Relaxed point defects in As2Te3 (P21/m)

Each is one defect in a periodic cell, named by the atoms that it adds and removes. Nearby atoms may have rearranged, and its site needn't be the most stable one. Unless it was free, the lattice is the bulk crystal's, which may come from another functional.

One Te vacancy (As32Te47, charge +2), loosely relaxed in r2SCAN+rVV10:
79
Lattice="4.7071 0 10.0464 9.3086 0 -10.0915 0 16.2336 0" pbc="T T T"
Te 9.311 0.007 -10.077
Te 9.311 8.114 -10.079
Te 9.35 4.054 -9.988
As 8.149 10.22 -8.337
As 8.187 14.147 -8.337
As 8.025 1.94 -8.158
As 7.99 6.197 -8.154
Te 10.533 10.147 -6.663
Te 7.053 12.158 -6.667
Te 10.569 14.211 -6.687
Te 10.288 2.028 -6.603
Te 6.836 4.055 -6.6
Te 10.285 6.115 -6.592
Te 6.949 8.173 -6.64
Te 6.972 16.159 -6.644
Te 9.505 12.189 -3.653
Te 5.917 10.151 -3.55
Te 9.362 -0.001 -3.48
Te 5.794 2.036 -3.471
Te 9.234 4.071 -3.477
Te 5.814 6.099 -3.473
Te 9.388 8.13 -3.531
Te 5.915 14.188 -3.531
As 8.294 10.189 -2.233
As 8.25 14.177 -2.175
As 4.836 12.153 -2.103
As 11.929 12.151 -2.103
As 11.516 4.045 -2.004
As 4.607 4.068 -1.888
As 4.547 0.177 -1.778
As 11.594 0.155 -1.777
As 8.033 2.128 -1.791
As 8.076 5.984 -1.792
As 4.586 7.941 -1.788
As 11.645 7.963 -1.832
Te 6.94 4.054 -0.15
Te 3.492 2.049 -0.139
Te 10.477 2.031 -0.09
Te 3.49 6.06 -0.136
Te 10.48 6.091 -0.082
Te 10.521 10.165 0.042
Te 0.03 12.184 0.035
Te 7.001 16.229 0.041
Te 6.974 8.095 0.077
Te 3.537 10.139 0.075
Te 7.064 12.184 0.083
Te 3.551 14.22 0.071
Te 10.534 14.195 0.055
As 2.373 8.288 1.804
As 9.419 8.295 1.764
As 5.902 10.286 1.837
As 2.407 12.189 1.847
As 9.412 12.173 1.829
As 5.959 14.076 1.801
As 9.465 16.044 1.759
As 2.43 16.09 1.762
As 5.995 1.718 1.862
As 5.954 6.414 1.885
As 1.907 4.083 2.06
As 9.18 4.088 2.115
Te 8.234 10.17 3.435
Te 8.251 14.177 3.429
Te 4.714 16.202 3.415
Te 8.101 1.993 3.483
Te 8.121 6.157 3.499
Te 4.698 8.18 3.462
Te 4.733 12.173 3.454
Te 7.027 0.037 6.643
Te 3.427 2.027 6.63
Te 6.947 4.076 6.593
Te 3.456 6.084 6.597
Te 7.043 8.093 6.64
Te 3.662 10.107 6.575
Te 7.162 12.181 6.597
Te 3.657 14.206 6.604
As 5.934 10.072 8.177
As 5.919 14.234 8.176
As 5.876 2.063 8.28
As 5.896 6.033 8.261

One Te vacancy (As32Te47), relaxed in r2SCAN+rVV10:
79
Lattice="4.7071 0 10.0464 9.3086 0 -10.0915 0 16.2336 0" pbc="T T T"
Te 9.316 12.215 -10.059
As 7.985 6.249 -8.426
As 8.168 10.234 -8.321
As 8.256 14.167 -8.343
As 8.046 2.165 -7.841
Te 6.938 8.158 -6.708
Te 10.508 10.174 -6.687
Te 7.037 12.204 -6.688
Te 6.917 0.025 -6.618
Te 10.514 14.209 -6.625
Te 6.813 4.126 -6.499
Te 10.453 6.24 -6.538
Te 10.197 2.325 -6.18
Te 5.765 2.038 -3.453
Te 5.814 6.141 -3.51
Te 9.262 8.134 -3.518
Te 9.38 12.165 -3.526
Te 5.826 14.167 -3.487
Te 9.275 16.228 -3.484
Te 5.832 10.149 -3.426
As 8.169 6.037 -2.424
As 8.182 14.096 -2.102
As 11.829 12.158 -2.028
As 11.915 4.015 -1.927
As 8.089 10.052 -1.892
As 4.697 12.137 -1.926
As 11.762 0.031 -1.762
As 4.614 0.123 -1.844
As 8.189 1.793 -1.798
As 4.694 3.971 -1.763
As 4.674 8.021 -1.778
As 11.711 8.023 -1.747
Te 3.428 2.072 -0.159
Te 7.044 8.009 -0.167
Te 6.999 0.082 -0.125
Te 10.509 1.985 -0.052
Te 6.945 4.065 0.023
Te 3.452 6.075 -0.035
Te 10.505 6.101 -0.011
Te 13.963 8.104 -0.047
Te 3.513 10.165 -0.007
Te 10.519 10.161 -0.001
Te 7.025 12.181 0.015
Te 10.533 14.227 0.008
Te 3.503 14.271 0.091
As 5.998 9.982 1.595
As 5.912 2.041 1.71
As 9.458 8.217 1.728
As 9.533 16.177 1.679
As 5.759 5.949 1.819
As 2.507 12.084 1.792
As 9.405 12.168 1.849
As 5.935 13.969 1.914
As 2.398 8.117 1.956
As 2.527 16.01 2.006
As 9.205 4.093 2.104
As 2.176 4.14 2.304
Te 8.017 2.021 3.428
Te 8.048 6.117 3.442
Te 4.693 8.129 3.39
Te 8.187 10.122 3.353
Te 4.724 12.095 3.399
Te 8.217 14.147 3.42
Te 4.591 4.043 3.476
Te 4.68 16.199 3.489
Te 7.042 4.12 6.544
Te 7.02 0 6.575
Te 3.495 2.039 6.566
Te 3.54 6.126 6.61
Te 7.045 8.128 6.57
Te 3.566 10.158 6.611
Te 7.117 12.169 6.57
Te 3.597 14.225 6.607
As 6.016 10.158 8.028
As 5.957 2.072 8.08
As 5.889 6.037 8.161
As 5.825 14.374 8.28
Te 4.701 0.058 9.947
Te 4.644 4.034 9.88

One Te vacancy (As32Te47, charge +2), relaxed in HSE06:
79
Lattice="4.7071 0 10.0464 9.3086 0 -10.0915 0 16.2336 0" pbc="T T T"
Te 9.322 16.171 -10.023
As 8.091 10.245 -8.38
As 8.167 14.054 -8.359
As 8.231 1.654 -8.306
As 7.809 6.079 -7.851
Te 7.049 12.132 -6.701
Te 10.62 14.201 -6.678
Te 7.029 16.096 -6.69
Te 10.227 1.985 -6.612
Te 6.883 8.232 -6.608
Te 10.594 10.206 -6.634
Te 6.663 4.111 -6.467
Te 10.092 6.068 -6.52
Te 9.467 12.217 -3.705
Te 5.9 10.19 -3.613
Te 5.975 14.249 -3.606
Te 5.785 2.055 -3.47
Te 5.72 6.113 -3.501
Te 9.332 8.186 -3.536
Te 9.373 16.227 -3.498
Te 9.181 4.097 -3.442
As 8.251 10.267 -2.338
As 4.872 12.229 -2.267
As 8.282 14.154 -2.28
As 11.491 4.064 -2.099
As 4.678 4.072 -1.963
As 12.151 12.161 -2.008
As 4.601 0.235 -1.757
As 11.497 0.279 -1.827
As 8.082 2.199 -1.755
As 4.526 7.862 -1.82
As 11.618 7.903 -1.837
As 8.121 6.06 -1.739
Te 3.494 2.085 -0.155
Te 10.443 2.064 -0.157
Te 6.926 4.08 -0.198
Te 3.458 6.021 -0.172
Te 10.404 6.105 -0.144
Te 13.969 8.048 -0.119
Te 0.038 12.17 -0.01
Te 6.994 0.022 0.075
Te 0.062 4.043 0.128
Te 6.938 8.102 0.08
Te 3.551 10.163 0.146
Te 10.5 10.189 0.104
Te 7.075 12.208 0.12
Te 3.602 14.209 0.107
Te 10.555 14.159 0.095
As 9.399 8.347 1.777
As 5.924 10.356 1.79
As 9.404 12.186 1.836
As 5.998 14.123 1.772
As 2.505 16.001 1.772
As 9.53 15.986 1.766
As 6.036 1.698 1.888
As 5.964 6.493 1.913
As 2.506 8.432 1.86
As 2.523 12.193 1.974
As 1.777 4.097 2.118
As 9.095 4.153 2.253
Te 8.22 10.197 3.425
Te 4.785 12.203 3.445
Te 8.279 14.215 3.422
Te 4.741 16.202 3.42
Te 8.094 2.035 3.528
Te 4.7 8.241 3.466
Te 8.029 6.217 3.562
Te 7.266 12.235 6.466
Te 7.079 0.078 6.647
Te 3.332 2.061 6.599
Te 6.938 4.01 6.63
Te 3.36 6.087 6.571
Te 3.7 10.09 6.626
Te 3.81 14.122 6.595
Te 6.975 7.989 6.667
As 6.113 14.136 7.934
As 5.977 2.066 8.327
As 5.952 5.914 8.307
As 5.778 9.771 8.284

One Te vacancy (As32Te47), relaxed in HSE06:
79
Lattice="4.7071 0 10.0464 9.3086 0 -10.0915 0 16.2336 0" pbc="T T T"
As 8.174 6.449 -8.355
As 8.079 10.349 -8.32
As 8.238 14.118 -8.305
As 7.855 2.113 -7.912
Te 6.948 8.211 -6.722
Te 7.101 12.23 -6.659
Te 10.652 14.207 -6.655
Te 10.134 2.083 -6.575
Te 10.188 6.171 -6.623
Te 10.555 10.177 -6.641
Te 6.922 16.199 -6.589
Te 6.734 4.098 -6.532
Te 9.585 12.202 -3.611
Te 9.197 4.023 -3.467
Te 5.825 6.082 -3.452
Te 9.264 8.061 -3.486
Te 5.98 10.03 -3.503
Te 6.076 14.127 -3.513
Te 9.313 0.028 -3.435
Te 5.761 2.024 -3.447
As 11.898 12.241 -2.328
As 11.502 4.06 -2.152
As 4.9 12.086 -2.225
As 8.377 14.086 -2.126
As 11.464 7.802 -2.019
As 4.67 4.019 -1.925
As 4.57 0.212 -1.76
As 11.545 0.277 -1.848
As 8.061 5.898 -1.764
As 7.965 9.674 -1.772
As 8.069 2.091 -1.697
As 4.645 7.882 -1.737
Te 3.471 2.079 -0.189
Te 10.436 2.098 -0.171
Te 10.486 6.081 -0.218
Te 6.924 4.06 -0.131
Te 3.498 6.044 -0.139
Te 6.979 0.029 0.02
Te 6.904 7.931 -0.032
Te 10.612 10.253 0.047
Te 0.068 4.068 0.121
Te 0.063 8.225 0.097
Te 7.15 12.175 0.073
Te 3.593 14.158 0.106
Te 10.641 14.207 0.111
Te 3.549 10.137 0.152
Te 0.091 12.23 0.154
As 9.462 8.324 1.765
As 2.251 8.354 1.763
As 9.381 12.126 1.757
As 5.994 13.946 1.772
As 2.569 15.938 1.786
As 9.514 15.963 1.795
As 6.001 1.662 1.865
As 5.78 10.139 1.93
As 2.303 12.162 1.857
As 1.791 4.083 2.088
As 9.11 4.076 2.225
As 5.785 6.096 2.376
Te 8.341 10.124 3.402
Te 4.846 12.131 3.438
Te 8.284 14.166 3.407
Te 4.738 16.171 3.421
Te 8.016 2.015 3.53
Te 8.141 6.182 3.539
Te 4.75 8.154 3.529
Te 3.339 6.06 6.448
Te 3.766 10.284 6.389
Te 7.35 12.131 6.419
Te 3.693 14.342 6.534
Te 3.394 2.063 6.561
Te 7.007 4.149 6.591
Te 7.06 8.082 6.593
Te 6.993 0.122 6.661
As 6.055 10.23 7.807
As 5.935 2.135 8.236
As 6.045 6.063 8.286
As 5.723 14.553 8.254
Te 4.732 0.081 9.969

Zr in place of one As atom (As31Te48Zr, charge +1), relaxed in r2SCAN+rVV10:
80
Lattice="4.7071 0 10.0463 9.3086 0 -10.0916 0 16.2337 0" pbc="T T T"
Te 9.312 8.114 -10.08
As 8.191 10.216 -8.306
As 8.213 14.139 -8.316
As 8.107 1.985 -8.149
As 8.12 6.172 -8.139
Te 10.531 10.151 -6.677
Te 7.046 12.17 -6.675
Te 10.531 14.193 -6.684
Te 6.985 16.217 -6.658
Te 10.369 2.008 -6.601
Te 6.865 4.053 -6.581
Te 10.393 6.12 -6.591
Te 6.989 8.132 -6.643
Te 9.327 0 -3.462
Te 9.204 4.073 -3.466
Te 9.337 8.123 -3.452
Te 5.927 10.13 -3.505
Te 9.432 12.174 -3.509
Te 5.926 14.204 -3.49
Te 5.757 2.016 -3.444
Te 5.78 6.109 -3.44
As 4.805 12.152 -2.098
As 11.798 12.15 -2.128
Zr 11.643 4.039 -1.921
As 8.205 10.086 -1.944
As 8.196 14.242 -1.945
As 4.611 0.113 -1.778
As 11.61 0.109 -1.837
As 8.042 2.068 -1.826
As 4.631 4.054 -1.83
As 8.089 6.025 -1.83
As 4.644 7.986 -1.792
As 11.633 7.997 -1.819
Te 3.467 2.025 -0.102
Te 10.485 2.068 -0.14
Te 6.955 4.044 -0.105
Te 10.493 6.037 -0.143
Te 3.483 6.069 -0.089
Te 7 0.014 -0.034
Te 7.014 8.115 -0.015
Te 10.536 10.147 0.039
Te 7.045 12.183 0.032
Te 10.54 14.207 0.032
Te 3.527 10.167 0.053
Te 0.038 12.182 0.071
Te 3.533 14.205 0.062
As 5.855 10.225 1.749
As 2.372 8.273 1.768
As 9.381 8.29 1.781
As 2.36 12.187 1.806
As 9.373 12.165 1.799
As 5.874 14.131 1.776
As 9.413 16.042 1.772
As 2.402 16.096 1.756
As 5.828 1.979 1.908
As 5.817 6.176 1.91
As 2.233 4.076 2.137
As 9.2 4.071 2.123
Te 4.692 8.152 3.385
Te 8.227 10.153 3.396
Te 4.739 12.173 3.405
Te 8.246 14.186 3.398
Te 4.686 16.202 3.406
Te 8.059 2.027 3.492
Te 4.569 4.058 3.487
Te 8.079 6.108 3.495
Te 7.056 0.001 6.616
Te 3.517 1.967 6.569
Te 6.977 4.077 6.593
Te 3.51 6.15 6.598
Te 7.072 8.116 6.617
Te 3.605 10.125 6.586
Te 7.123 12.171 6.565
Te 3.609 14.204 6.586
As 5.917 10.07 8.119
As 5.895 14.248 8.132
As 5.86 2.057 8.228
As 5.892 6.02 8.231
Te 4.65 4.046 9.921
Te 4.71 0.005 10.036

Zr in place of one As atom (As31Te48Zr, charge +1), relaxed in HSE06:
80
Lattice="4.7071 0 10.0463 9.3086 0 -10.0916 0 16.2337 0" pbc="T T T"
As 8.212 10.24 -8.321
As 8.251 14.102 -8.339
As 8.079 1.966 -8.116
As 8.111 6.202 -8.114
Te 6.999 8.134 -6.661
Te 10.574 10.157 -6.686
Te 7.101 12.172 -6.696
Te 10.574 14.192 -6.693
Te 6.989 16.223 -6.678
Te 10.285 2.032 -6.587
Te 6.792 4.053 -6.604
Te 10.317 6.114 -6.572
Te 9.127 4.068 -3.471
Te 5.998 10.136 -3.516
Te 9.499 12.169 -3.482
Te 5.998 14.195 -3.5
Te 5.723 2.009 -3.432
Te 5.745 6.113 -3.433
Te 9.335 8.126 -3.441
Te 9.327 16.22 -3.436
As 4.874 12.157 -2.181
As 11.868 12.155 -2.194
Zr 11.602 4.045 -1.979
As 8.222 10.059 -1.987
As 8.219 14.27 -1.979
As 4.604 4.056 -1.871
As 4.579 0.194 -1.766
As 11.562 0.208 -1.807
As 8 2.102 -1.8
As 8.059 5.996 -1.819
As 4.613 7.912 -1.78
As 11.599 7.904 -1.811
Te 3.437 2.05 -0.163
Te 10.443 2.096 -0.188
Te 6.915 4.048 -0.183
Te 3.457 6.049 -0.159
Te 10.457 6.012 -0.193
Te 6.989 0.031 -0.036
Te 0.006 8.112 0.015
Te 7.013 8.105 -0.012
Te 3.554 10.184 0.115
Te 10.57 10.159 0.095
Te 0.08 12.179 0.143
Te 7.08 12.18 0.102
Te 3.563 14.185 0.116
Te 10.579 14.192 0.081
As 5.878 10.252 1.728
As 5.912 14.097 1.748
As 2.435 16.008 1.745
As 2.402 8.354 1.758
As 9.427 8.362 1.765
As 2.391 12.184 1.839
As 9.404 12.16 1.826
As 9.467 15.959 1.763
As 5.803 1.939 1.967
As 5.813 6.215 1.97
As 2.141 4.074 2.217
As 9.125 4.069 2.191
Te 4.7 8.164 3.382
Te 8.277 10.167 3.387
Te 4.802 12.176 3.384
Te 8.293 14.168 3.392
Te 4.691 16.198 3.392
Te 7.996 2.035 3.503
Te 4.496 4.059 3.486
Te 8.02 6.109 3.506
Te 7.043 -0.001 6.633
Te 3.476 1.945 6.567
Te 6.919 4.07 6.607
Te 3.476 6.165 6.59
Te 7.065 8.113 6.63
Te 3.662 10.114 6.584
Te 7.192 12.166 6.584
Te 3.667 14.198 6.585
As 5.927 10.047 8.071
As 5.906 14.286 8.09
As 5.837 2.097 8.262
As 5.885 5.983 8.262
Te 4.626 4.045 9.858
Te 4.716 0.008 10.034

Zr in place of one As atom (As31Te48Zr, atomic moments summing to 0.5 μB), relaxed in HSE06:
80
Lattice="4.7071 0 10.0463 9.3086 0 -10.0916 0 16.2337 0" pbc="T T T"
As 8.258 13.993 -8.363
As 8.33 6.424 -8.247
As 8.188 10.204 -8.232
As 7.886 2.113 -7.859
Te 10.606 10.139 -6.659
Te 7.112 12.195 -6.676
Te 10.556 14.162 -6.701
Te 10.425 6.142 -6.572
Te 7.119 8.175 -6.637
Te 6.907 16.203 -6.624
Te 10.171 2.051 -6.503
Te 6.674 4.028 -6.463
Te 6.114 10.169 -3.633
Te 9.606 12.173 -3.583
Te 5.697 1.967 -3.479
Te 9.141 4.063 -3.52
Te 5.76 6.061 -3.463
Te 9.399 8.104 -3.522
Te 5.928 14.224 -3.48
Te 9.244 0.011 -3.438
As 4.901 12.095 -2.25
As 8.388 10.19 -2.247
As 11.903 12.106 -2.238
Zr 11.612 4.089 -1.977
As 8.035 2.039 -1.881
As 4.633 3.959 -1.888
As 11.507 7.812 -1.869
As 4.575 0.152 -1.798
As 11.522 0.221 -1.804
As 8.031 5.845 -1.841
As 4.545 7.78 -1.824
As 8.015 14.473 -1.788
Te 6.934 0.065 -0.17
Te 3.408 2.032 -0.209
Te 10.388 2.111 -0.221
Te 6.896 4.007 -0.203
Te 3.462 5.992 -0.161
Te 10.463 6.009 -0.18
Te 0.082 8.182 0.143
Te 7.094 8.198 0.11
Te 3.591 10.176 0.143
Te 10.621 10.161 0.09
Te 0.106 12.159 0.13
Te 7.09 12.177 0.097
Te 3.57 14.141 0.112
Te 10.561 14.186 0.07
As 5.888 13.995 1.714
As 6.049 6.466 1.839
As 2.393 8.347 1.77
As 9.411 8.414 1.753
As 5.844 10.214 1.82
As 2.374 12.119 1.823
As 9.369 12.142 1.801
As 2.481 15.932 1.781
As 9.505 15.903 1.809
As 5.584 2.092 2.253
As 2.122 4.027 2.282
As 9.089 4.024 2.268
Te 4.834 8.208 3.43
Te 8.32 10.173 3.418
Te 4.796 12.195 3.409
Te 8.301 14.13 3.397
Te 8.124 6.152 3.506
Te 4.59 16.166 3.455
Te 7.869 2.057 3.61
Te 4.378 4.013 3.655
Te 7.31 12.136 6.425
Te 3.464 6.129 6.538
Te 7.159 8.076 6.544
Te 3.788 10.162 6.474
Te 6.949 0.03 6.591
Te 3.407 1.946 6.556
Te 6.937 4.075 6.561
Te 3.572 14.243 6.595
As 6.117 10.171 7.79
As 5.852 2.052 8.165
As 5.687 14.504 8.217
As 5.917 5.83 8.29
Te 4.677 0.06 9.903
Te 4.624 4.016 9.857

Sn in place of one As atom (As31SnTe48, charge -1), relaxed in r2SCAN+rVV10:
80
Lattice="4.7071 0 10.0463 9.3086 0 -10.0916 0 16.2337 0" pbc="T T T"
As 8.147 10.25 -8.352
As 8.186 14.119 -8.358
As 8.123 1.936 -8.088
As 8.112 6.208 -8.064
Te 6.928 8.171 -6.653
Te 10.529 10.176 -6.68
Te 7.034 12.172 -6.69
Te 10.539 14.165 -6.679
Te 6.93 16.183 -6.676
Te 6.882 4.056 -6.583
Te 10.303 1.856 -6.497
Te 10.308 6.256 -6.476
Te 9.319 0.008 -3.468
Te 9.229 4.077 -3.491
Te 9.316 8.123 -3.471
Te 5.935 10.134 -3.529
Te 9.45 12.176 -3.521
Te 5.952 14.182 -3.53
Te 5.781 2.041 -3.439
Te 5.786 6.083 -3.437
As 11.802 12.151 -2.168
As 4.803 12.147 -2.135
As 8.168 10.056 -1.967
As 8.157 14.278 -1.958
As 11.66 4.061 -1.859
As 11.597 0.142 -1.84
As 4.594 0.157 -1.769
As 8.118 2.115 -1.835
As 4.617 4.053 -1.838
As 8.163 6.001 -1.829
As 4.63 7.934 -1.78
As 11.639 7.974 -1.839
Te 13.933 4.044 -0.172
Te 3.477 2.028 -0.091
Te 10.491 2.027 -0.122
Te 6.987 4.049 -0.089
Te 3.482 6.063 -0.087
Te 10.495 6.072 -0.122
Te 6.999 16.231 -0.059
Te 6.996 8.115 -0.037
Te 10.54 10.176 0.018
Te 7.033 12.189 0.05
Te 3.526 14.218 0.048
Te 10.549 14.191 0.019
Te 3.521 10.143 0.05
Te 0.043 12.182 0.059
As 9.378 8.276 1.743
As 5.866 10.226 1.734
As 5.902 14.157 1.742
As 9.415 16.106 1.707
As 2.357 8.288 1.823
As 2.377 12.177 1.815
As 9.374 12.193 1.766
As 2.391 16.069 1.8
As 5.846 2.015 1.97
As 9.251 4.087 2.017
As 5.837 6.158 1.962
Sn 2.231 4.061 2.067
Te 8.146 2.014 3.435
Te 8.148 6.121 3.444
Te 4.674 8.118 3.429
Te 8.217 10.15 3.38
Te 4.74 12.17 3.394
Te 8.231 14.203 3.377
Te 4.68 16.226 3.422
Te 4.786 4.057 3.576
Te 3.633 10.122 6.539
Te 7.148 12.173 6.542
Te 3.641 14.205 6.542
Te 7.041 0.015 6.604
Te 3.481 2.045 6.615
Te 7.007 4.064 6.616
Te 3.485 6.083 6.613
Te 7.048 8.096 6.594
As 5.92 10.045 8.086
As 5.909 14.268 8.095
As 5.808 2.091 8.259
As 5.839 6.001 8.258
Te 4.708 0.001 10.037
Te 4.704 8.111 10.036

Sn in place of one As atom (As31SnTe48, charge +1), relaxed in r2SCAN+rVV10:
80
Lattice="4.7071 0 10.0463 9.3086 0 -10.0916 0 16.2337 0" pbc="T T T"
As 8.158 10.271 -8.256
As 8.226 14.158 -8.329
As 8.148 1.968 -8.191
As 8.035 6.141 -8.142
Te 7.04 12.205 -6.654
Te 10.552 14.206 -6.685
Te 6.99 16.23 -6.68
Te 10.399 2.026 -6.627
Te 6.889 4.05 -6.61
Te 10.376 6.059 -6.579
Te 6.953 8.129 -6.637
Te 10.467 10.239 -6.592
Te 5.948 14.248 -3.556
Te 9.341 0.022 -3.453
Te 5.784 2.019 -3.452
Te 9.32 8.102 -3.499
Te 5.94 10.126 -3.537
Te 9.455 12.193 -3.541
Te 9.275 4.055 -3.448
Te 5.795 6.089 -3.444
As 4.828 12.182 -2.159
As 11.834 12.161 -2.141
As 8.225 10.064 -1.988
As 8.211 14.265 -1.985
As 4.651 3.987 -1.889
As 11.66 4.046 -1.861
As 11.601 7.966 -1.886
As 4.602 0.113 -1.802
As 11.641 0.133 -1.791
As 8.149 2.081 -1.811
As 8.124 6 -1.805
As 4.652 7.988 -1.804
Te 3.481 2.024 -0.095
Te 10.491 2.029 -0.111
Te 6.968 4.061 -0.086
Te 3.485 6.08 -0.071
Te 10.497 6.087 -0.102
Te 13.983 8.117 -0.075
Te 7.021 8.123 -0.028
Te 3.57 10.217 -0.021
Te 10.553 10.171 0.047
Te 10.542 14.207 0.025
Te 7.01 16.226 -0.017
Te 0.038 12.184 0.073
Te 7.041 12.179 0.073
Te 3.54 14.184 0.058
As 9.393 8.289 1.743
As 2.457 16.085 1.735
As 9.43 16.101 1.716
Sn 2.351 8.178 1.787
As 5.901 10.247 1.791
As 2.391 12.179 1.827
As 9.373 12.199 1.791
As 5.934 14.146 1.757
As 5.832 1.969 1.881
As 9.224 4.067 2.032
As 5.858 6.142 1.959
As 2.229 4.052 2.091
Te 8.084 2.026 3.438
Te 8.227 10.159 3.408
Te 4.747 12.182 3.417
Te 8.237 14.214 3.388
Te 4.681 16.228 3.392
Te 4.595 4.024 3.471
Te 8.113 6.092 3.466
Te 4.747 8.097 3.484
Te 7.037 0.01 6.617
Te 3.492 2.04 6.625
Te 6.983 4.067 6.613
Te 3.497 6.077 6.625
Te 7.061 8.116 6.608
Te 3.646 10.132 6.56
Te 7.143 12.184 6.565
Te 3.649 14.217 6.575
As 5.941 10.064 8.141
As 5.918 14.243 8.126
As 5.821 2.093 8.248
As 5.85 6.023 8.27
Te 4.709 0.006 10.031
Te 4.679 4.055 9.968

Sn in place of one As atom (As31SnTe48, atomic moments summing to 0.7 μB), relaxed in r2SCAN+rVV10:
80
Lattice="4.7071 0 10.0463 9.3086 0 -10.0916 0 16.2337 0" pbc="T T T"
As 8.198 14.119 -8.352
As 8.154 10.247 -8.342
As 8.1 1.933 -8.11
As 8.084 6.209 -8.079
Te 10.534 10.171 -6.677
Te 7.039 12.177 -6.683
Te 10.541 14.172 -6.69
Te 6.933 16.189 -6.673
Te 6.875 4.06 -6.584
Te 6.921 8.172 -6.648
Te 10.303 1.869 -6.519
Te 10.311 6.237 -6.506
Te 9.245 4.068 -3.475
Te 9.332 8.122 -3.48
Te 5.939 10.142 -3.54
Te 9.439 12.175 -3.523
Te 5.943 14.202 -3.526
Te 9.322 16.23 -3.455
Te 5.786 2.035 -3.444
Te 5.795 6.08 -3.448
As 4.802 12.161 -2.146
As 11.813 12.151 -2.149
As 8.196 10.08 -1.992
As 8.181 14.263 -1.956
As 11.632 4.057 -1.875
As 4.604 0.136 -1.775
As 11.605 0.136 -1.826
As 8.108 2.098 -1.821
As 4.63 4.049 -1.848
As 8.152 6.01 -1.831
As 4.639 7.955 -1.793
As 11.651 7.976 -1.834
Te 3.472 2.043 -0.089
Te 10.486 2.028 -0.11
Te 13.962 4.049 -0.148
Te 6.98 4.051 -0.101
Te 3.485 6.06 -0.099
Te 10.493 6.071 -0.109
Te 6.996 0.003 -0.038
Te 6.994 8.115 -0.026
Te 10.538 10.179 0.023
Te 3.528 14.214 0.046
Te 10.545 14.19 0.02
Te 3.52 10.142 0.051
Te 0.039 12.181 0.059
Te 7.033 12.184 0.052
As 9.372 8.282 1.739
As 5.875 10.228 1.743
As 9.42 16.093 1.711
As 2.376 8.286 1.812
As 2.387 12.177 1.818
As 9.377 12.19 1.768
As 5.906 14.156 1.755
As 2.404 16.074 1.778
As 5.851 1.985 1.959
As 9.237 4.086 2.045
As 5.842 6.178 1.952
Sn 2.206 4.049 2.071
Te 8.133 2.01 3.447
Te 4.677 8.13 3.434
Te 8.216 10.156 3.384
Te 4.742 12.171 3.399
Te 8.229 14.196 3.383
Te 4.681 16.217 3.422
Te 4.739 4.052 3.541
Te 8.133 6.128 3.461
Te 3.63 10.121 6.546
Te 7.142 12.173 6.541
Te 7.045 0.012 6.609
Te 3.473 2.036 6.619
Te 6.989 4.066 6.599
Te 3.482 6.088 6.619
Te 7.051 8.1 6.597
Te 3.634 14.209 6.555
As 5.921 10.049 8.093
As 5.908 14.262 8.097
As 5.815 2.091 8.257
As 5.848 6.003 8.252
Te 4.708 0.002 10.032
Te 4.705 8.113 10.033

Sn in place of one As atom (As31SnTe48, charge +1), relaxed in HSE06:
80
Lattice="4.7071 0 10.0463 9.3086 0 -10.0916 0 16.2337 0" pbc="T T T"
As 8.238 14.009 -8.355
As 8.311 6.423 -8.232
As 8.225 10.242 -8.246
As 7.859 2.088 -7.857
Te 10.596 14.147 -6.667
Te 7.09 8.186 -6.622
Te 10.631 10.146 -6.629
Te 7.127 12.204 -6.644
Te 6.903 16.185 -6.591
Te 10.129 2.055 -6.469
Te 6.65 4.026 -6.478
Te 10.388 6.164 -6.538
Te 6.136 10.166 -3.613
Te 9.638 12.155 -3.624
Te 5.681 2.007 -3.481
Te 9.13 4.092 -3.538
Te 5.762 6.056 -3.465
Te 9.419 8.104 -3.519
Te 5.915 14.223 -3.49
Te 9.216 0.012 -3.448
As 8.423 10.207 -2.259
As 11.927 12.094 -2.272
As 4.922 12.098 -2.239
Sn 11.643 4.028 -1.972
As 8.057 2.059 -1.894
As 4.636 3.99 -1.874
As 11.542 7.895 -1.884
As 4.549 0.217 -1.781
As 11.53 0.156 -1.789
As 8.044 5.879 -1.829
As 4.57 7.826 -1.805
As 7.965 14.518 -1.813
Te 6.925 0.103 -0.171
Te 10.367 2.024 -0.194
Te 3.383 2.069 -0.197
Te 6.882 4.012 -0.205
Te 3.459 6.01 -0.155
Te 10.489 6.055 -0.202
Te 7.086 8.128 0.136
Te 10.638 10.171 0.147
Te 7.122 12.153 0.127
Te 3.586 14.138 0.133
Te 10.569 14.132 0.125
Te 0.086 8.187 0.174
Te 3.61 10.169 0.156
Te 0.107 12.158 0.162
As 5.939 13.96 1.718
As 2.415 8.351 1.791
As 9.508 8.366 1.813
As 5.889 10.189 1.804
As 2.52 15.906 1.817
As 9.516 15.873 1.836
As 6.027 6.424 1.872
As 2.404 12.135 1.865
As 9.427 12.117 1.876
As 5.533 2.104 2.298
As 2.06 4.029 2.326
As 9.037 4.004 2.283
Te 4.813 8.199 3.445
Te 4.83 12.174 3.412
Te 8.307 14.098 3.443
Te 8.106 6.138 3.54
Te 8.345 10.135 3.453
Te 4.583 16.17 3.501
Te 7.827 2.048 3.638
Te 4.337 4.025 3.706
Te 3.833 10.154 6.442
Te 7.339 12.117 6.437
Te 3.398 1.855 6.545
Te 3.468 6.198 6.543
Te 6.915 0.04 6.599
Te 6.879 4.094 6.582
Te 7.158 8.063 6.566
Te 3.603 14.228 6.559
As 6.132 10.169 7.812
As 5.828 2.073 8.174
As 5.683 14.523 8.219
As 5.894 5.902 8.3
Te 4.646 0.05 9.913
Te 4.676 4.031 9.91
